Relaxed surfaces of Ni2B (I4/mcm)

Miller indices refer to the conventional cell with roughly a = 5.0 Å, c = 4.2 Å. A slab's termination, or an adsorbate's site, needn't be the most stable one. Unless it was free, the lattice is the bulk crystal's, which may come from another functional.

A (211) slab (10 B and 20 Ni atoms), relaxed in r2SCAN:
30
Lattice="4.0716 0 0 -0.7989 6.4344 0 0 0 22.7668" pbc="T T F"
B 1.682 4.145 7.202
Ni 0.45 0.836 7.301
Ni -0.357 4.491 7.404
Ni 2.579 2.338 7.467
B 0.593 2.773 7.724
Ni 1.677 6.069 7.795
B 3.498 1.088 8.962
Ni 1.58 4.12 9.192
Ni 1.508 1.424 9.415
Ni -0.401 5.717 9.426
Ni 3.6 3.046 9.718
B 1.644 6.067 9.901
B 0.517 4.512 10.941
Ni 3.472 1.072 11.062
Ni 1.49 2.701 11.379
Ni 2.582 4.844 11.387
Ni 1.398 0.039 11.705
B 3.554 3.033 11.826
B 2.428 1.478 12.866
Ni 0.471 4.498 13.048
Ni 0.401 1.828 13.34
Ni 2.564 6.12 13.352
Ni 2.492 3.425 13.575
B 1.373 0.022 13.805
Ni 2.394 1.476 14.972
B 3.479 4.772 15.043
Ni 1.493 5.207 15.3
Ni 0.357 3.053 15.363
Ni 0.349 0.275 15.466
B 2.39 3.4 15.565

A (211) slab with H added as an adsorbate (20 B, 1 H and 40 Ni atoms), relaxed in r2SCAN with the first 32 atoms held:
61
Lattice="3.2727 6.4344 0 -4.8705 6.4344 0 0 0 22.7668" pbc="T T F"
B -2.39 4.145 5.952
B 1.682 4.145 5.952
Ni -4.42 7.27 6.051
Ni -0.349 7.27 6.051
Ni -1.493 2.338 6.217
Ni -0.357 4.491 6.154
Ni -2.292 8.772 6.217
Ni -1.156 10.926 6.154
B 0.593 2.773 6.474
Ni -2.394 6.069 6.545
Ni 1.677 6.069 6.545
B -0.206 9.207 6.474
B -0.574 1.088 7.712
B -1.373 7.522 7.712
Ni -2.492 4.12 7.942
Ni 1.58 4.12 7.942
Ni -0.401 5.717 8.176
Ni -3.363 7.859 8.165
Ni 0.709 7.859 8.165
Ni -1.2 12.151 8.176
Ni -0.471 3.046 8.468
Ni -1.27 9.481 8.468
B -2.428 6.067 8.651
B 1.644 6.067 8.651
B 0.517 4.512 9.691
B -0.282 10.946 9.691
Ni -0.599 1.072 9.812
Ni -1.398 7.506 9.812
Ni -1.49 4.844 10.137
Ni -3.38 9.135 10.129
Ni 0.691 9.135 10.129
Ni -2.289 11.278 10.137
Ni 0.6 6.469 10.442
Ni -3.468 6.474 10.459
B -0.516 3.033 10.574
B -1.317 9.468 10.576
B -2.442 7.916 11.619
B 1.625 7.903 11.62
Ni 0.467 4.507 11.815
Ni -0.323 10.93 11.795
Ni 0.398 1.822 12.091
Ni -1.494 6.119 12.109
Ni 2.565 6.115 12.099
Ni -0.401 8.27 12.086
Ni -1.582 3.402 12.33
Ni -2.386 9.872 12.325
B 0.571 6.473 12.522
B -3.491 6.46 12.561
Ni -2.46 7.921 13.717
B -0.592 4.775 13.765
Ni 1.591 7.914 13.771
B -1.385 11.225 13.762
Ni -2.567 5.219 14.049
Ni 0.37 3.071 14.1
Ni 1.504 5.245 14.096
Ni -0.445 9.511 14.107
Ni -4.505 6.721 14.218
Ni -0.433 6.706 14.233
B -1.678 3.418 14.317
B -2.478 9.855 14.311
H 1.096 6.727 14.944

A (211) slab with H added as an adsorbate (20 B, 1 H and 40 Ni atoms), relaxed in r2SCAN with the first 32 atoms held:
61
Lattice="3.2727 6.4344 0 -4.8705 6.4344 0 0 0 22.7668" pbc="T T F"
B -2.39 4.145 5.952
B 1.682 4.145 5.952
Ni -4.42 7.27 6.051
Ni -0.349 7.27 6.051
Ni -1.493 2.338 6.217
Ni -0.357 4.491 6.154
Ni -2.292 8.772 6.217
Ni -1.156 10.926 6.154
B 0.593 2.773 6.474
Ni -2.394 6.069 6.545
Ni 1.677 6.069 6.545
B -0.206 9.207 6.474
B -0.574 1.088 7.712
B -1.373 7.522 7.712
Ni -2.492 4.12 7.942
Ni 1.58 4.12 7.942
Ni -0.401 5.717 8.176
Ni -3.363 7.859 8.165
Ni 0.709 7.859 8.165
Ni -1.2 12.151 8.176
Ni -0.471 3.046 8.468
Ni -1.27 9.481 8.468
B -2.428 6.067 8.651
B 1.644 6.067 8.651
B 0.517 4.512 9.691
B -0.282 10.946 9.691
Ni -0.599 1.072 9.812
Ni -1.398 7.506 9.812
Ni -1.49 4.844 10.137
Ni -3.38 9.135 10.129
Ni 0.691 9.135 10.129
Ni -2.289 11.278 10.137
Ni -3.471 6.472 10.46
Ni 0.601 6.475 10.453
B -0.517 3.029 10.581
B -1.319 9.467 10.581
B -2.438 7.915 11.613
B 1.631 7.922 11.613
Ni 0.471 4.502 11.796
Ni -0.335 10.93 11.805
Ni 0.408 1.824 12.095
Ni -1.499 6.12 12.1
Ni 2.564 6.122 12.098
Ni -0.4 8.272 12.089
Ni -1.583 3.436 12.32
Ni -2.387 9.865 12.332
B 0.581 6.471 12.548
B -3.487 6.466 12.568
Ni -2.483 7.893 13.724
Ni 1.603 7.915 13.71
B -1.392 11.207 13.746
B -0.595 4.778 13.775
Ni -2.579 5.211 14.048
Ni 0.344 3.068 14.096
Ni 1.496 5.212 14.057
Ni -4.536 6.694 14.222
Ni -0.439 6.702 14.207
Ni -0.409 9.482 14.161
B -1.68 3.405 14.314
B -2.474 9.84 14.338
H -1.803 8.861 15.041

A (211) slab with Cl added as an adsorbate (20 B, 1 Cl and 40 Ni atoms), relaxed in r2SCAN with the first 32 atoms held:
61
Lattice="3.2727 6.4344 0 -4.8705 6.4344 0 0 0 22.7668" pbc="T T F"
B -2.39 4.145 5.952
B 1.682 4.145 5.952
Ni -4.42 7.27 6.051
Ni -0.349 7.27 6.051
Ni -1.493 2.338 6.217
Ni -0.357 4.491 6.154
Ni -2.292 8.772 6.217
Ni -1.156 10.926 6.154
B 0.593 2.773 6.474
Ni -2.394 6.069 6.545
Ni 1.677 6.069 6.545
B -0.206 9.207 6.474
B -0.574 1.088 7.712
B -1.373 7.522 7.712
Ni -2.492 4.12 7.942
Ni 1.58 4.12 7.942
Ni -0.401 5.717 8.176
Ni -3.363 7.859 8.165
Ni 0.709 7.859 8.165
Ni -1.2 12.151 8.176
Ni -0.471 3.046 8.468
Ni -1.27 9.481 8.468
B -2.428 6.067 8.651
B 1.644 6.067 8.651
B 0.517 4.512 9.691
B -0.282 10.946 9.691
Ni -0.599 1.072 9.812
Ni -1.398 7.506 9.812
Ni -1.49 4.844 10.137
Ni -3.38 9.135 10.129
Ni 0.691 9.135 10.129
Ni -2.289 11.278 10.137
Ni -3.47 6.471 10.448
Ni 0.609 6.474 10.461
B -0.521 3.031 10.576
B -1.311 9.469 10.569
B -2.454 7.891 11.638
B 1.63 7.918 11.613
Ni 0.474 4.491 11.781
Ni -0.327 10.94 11.817
Ni 0.393 1.831 12.086
Ni -1.519 6.108 12.111
Ni 2.59 6.115 12.128
Ni -0.401 8.246 12.082
Ni -1.59 3.441 12.328
Ni -2.384 9.828 12.316
B -3.501 6.474 12.54
B 0.567 6.45 12.561
B -0.577 4.774 13.722
Ni 1.605 7.908 13.707
B -1.41 11.197 13.684
Ni -2.476 7.946 13.793
Ni 1.484 5.207 14.041
Ni 0.336 3.074 14.102
Ni -2.551 5.186 14.112
Ni -0.446 9.489 14.086
Ni -0.439 6.703 14.224
B -1.686 3.379 14.312
Ni -4.53 6.677 14.258
B -2.482 9.885 14.3
Cl -2.882 6.796 15.79

A (211) slab with Cl added as an adsorbate (20 B, 1 Cl and 40 Ni atoms), relaxed in r2SCAN with the first 32 atoms held:
61
Lattice="3.2727 6.4344 0 -4.8705 6.4344 0 0 0 22.7668" pbc="T T F"
B -2.39 4.145 5.952
B 1.682 4.145 5.952
Ni -4.42 7.27 6.051
Ni -0.349 7.27 6.051
Ni -1.493 2.338 6.217
Ni -0.357 4.491 6.154
Ni -2.292 8.772 6.217
Ni -1.156 10.926 6.154
B 0.593 2.773 6.474
Ni -2.394 6.069 6.545
Ni 1.677 6.069 6.545
B -0.206 9.207 6.474
B -0.574 1.088 7.712
B -1.373 7.522 7.712
Ni -2.492 4.12 7.942
Ni 1.58 4.12 7.942
Ni -0.401 5.717 8.176
Ni -3.363 7.859 8.165
Ni 0.709 7.859 8.165
Ni -1.2 12.151 8.176
Ni -0.471 3.046 8.468
Ni -1.27 9.481 8.468
B -2.428 6.067 8.651
B 1.644 6.067 8.651
B 0.517 4.512 9.691
B -0.282 10.946 9.691
Ni -0.599 1.072 9.812
Ni -1.398 7.506 9.812
Ni -1.49 4.844 10.137
Ni -3.38 9.135 10.129
Ni 0.691 9.135 10.129
Ni -2.289 11.278 10.137
Ni -3.478 6.481 10.457
Ni 0.605 6.471 10.459
B -0.514 3.028 10.581
B -1.312 9.466 10.567
B -2.459 7.911 11.621
B 1.639 7.923 11.614
Ni 0.464 4.49 11.797
Ni -0.319 10.929 11.78
Ni 0.397 1.858 12.119
Ni -1.526 6.123 12.093
Ni 2.593 6.121 12.131
Ni -0.402 8.251 12.084
Ni -1.581 3.435 12.333
Ni -2.378 9.866 12.3
B 0.569 6.45 12.541
B -3.518 6.454 12.571
Ni -2.475 7.927 13.705
Ni 1.568 7.907 13.699
B -1.391 11.245 13.689
B -0.598 4.745 13.797
Ni -2.577 5.214 14.039
Ni 1.452 5.183 14.021
Ni -0.459 9.506 14.076
Ni -0.46 6.694 14.198
Ni 0.323 3.02 14.314
B -1.735 3.411 14.306
Ni -4.56 6.714 14.291
B -2.455 9.885 14.278
Cl 0.558 1.528 16.038
